Relaxed structures: In0.75Ga0.25As/In0.8125Al0.1875As on InP(001)

Each layer is strained to the substrate's lattice, and an alloy is one quasirandom cell.

A superlattice of the two layers (Al5As48Ga5In38), relaxed in r2SCAN:
96
Lattice="8.3226 0 0 0 8.3226 0 0 0 36.6183" pbc="T T T"
Ga 4.181 4.191 0.728
In 4.176 8.29 0.71
In 8.308 8.286 0.716
In 8.311 4.191 0.772
As 2.205 4.205 2.197
As 6.124 4.173 2.222
As 2.094 8.283 2.267
As 6.229 8.314 2.291
In 2.15 2.097 3.764
In 6.178 2.098 3.809
In 6.181 6.227 3.836
In 2.153 6.226 3.874
As 0.012 2.093 5.255
As 8.308 6.235 5.326
As 4.153 2.081 5.47
As 4.191 6.244 5.54
Ga 4.175 0.028 6.873
In 8.298 0.03 6.852
Ga 4.177 4.136 6.869
In 8.299 4.136 6.851
As 2.18 0.003 8.282
As 2.172 4.159 8.262
As 6.131 0.099 8.371
As 6.144 4.064 8.352
In 2.128 2.093 9.839
Ga 6.176 2.095 9.834
In 2.142 6.23 9.838
In 6.184 6.232 9.839
As 8.216 2.068 11.218
As 0.004 6.26 11.322
As 4.252 2.168 11.379
As 4.162 6.149 11.485
In 8.308 4.133 12.824
In 4.175 0.027 12.896
In 8.301 0.033 12.876
Ga 4.18 4.131 12.875
As 2.168 4.114 14.298
As 6.158 4.15 14.324
As 2.081 0.036 14.44
As 6.235 0.007 14.468
In 2.116 6.195 15.902
In 6.208 6.195 15.949
In 2.117 2.121 16.01
In 6.21 2.124 15.974
As 0.01 6.226 17.445
As 8.305 2.091 17.517
As 4.186 2.187 17.624
As 4.15 6.133 17.554
Al 4.18 4.188 19.047
In 4.18 8.295 19.036
In 8.295 8.292 19.047
In 8.3 4.188 19.056
As 2.183 4.17 20.459
As 6.136 4.272 20.553
As 2.089 8.32 20.571
As 6.224 8.214 20.664
In 2.124 2.121 22.073
In 6.207 2.115 22.065
In 2.118 6.207 22.087
Al 6.206 6.207 22.085
As 8.224 6.226 23.492
As 0.003 2.087 23.576
As 4.263 6.139 23.61
As 4.167 2.18 23.694
Al 4.179 4.178 25.108
In 8.31 4.179 25.114
In 4.177 8.301 25.107
In 8.308 8.297 25.107
As 2.186 4.175 26.551
As 6.139 4.162 26.575
As 6.233 0.001 26.691
As 2.091 8.316 26.666
In 2.124 2.12 28.198
In 6.208 2.119 28.201
In 2.123 6.208 28.195
In 6.205 6.206 28.198
As 8.317 2.086 29.726
As 0.001 6.234 29.702
As 4.177 2.183 29.846
As 4.165 6.142 29.824
Al 4.182 4.177 31.286
In 8.301 4.174 31.282
In 4.181 8.311 31.291
In 8.296 8.307 31.29
As 2.18 4.163 32.691
As 2.085 0.006 32.822
As 6.142 4.258 32.785
As 6.229 8.226 32.915
In 2.118 2.13 34.323
In 6.215 2.122 34.324
In 2.112 6.2 34.319
Al 6.212 6.198 34.311
As 8.221 6.211 35.728
As 0.007 2.102 35.842
As 4.264 6.137 35.826
As 4.164 2.183 35.938
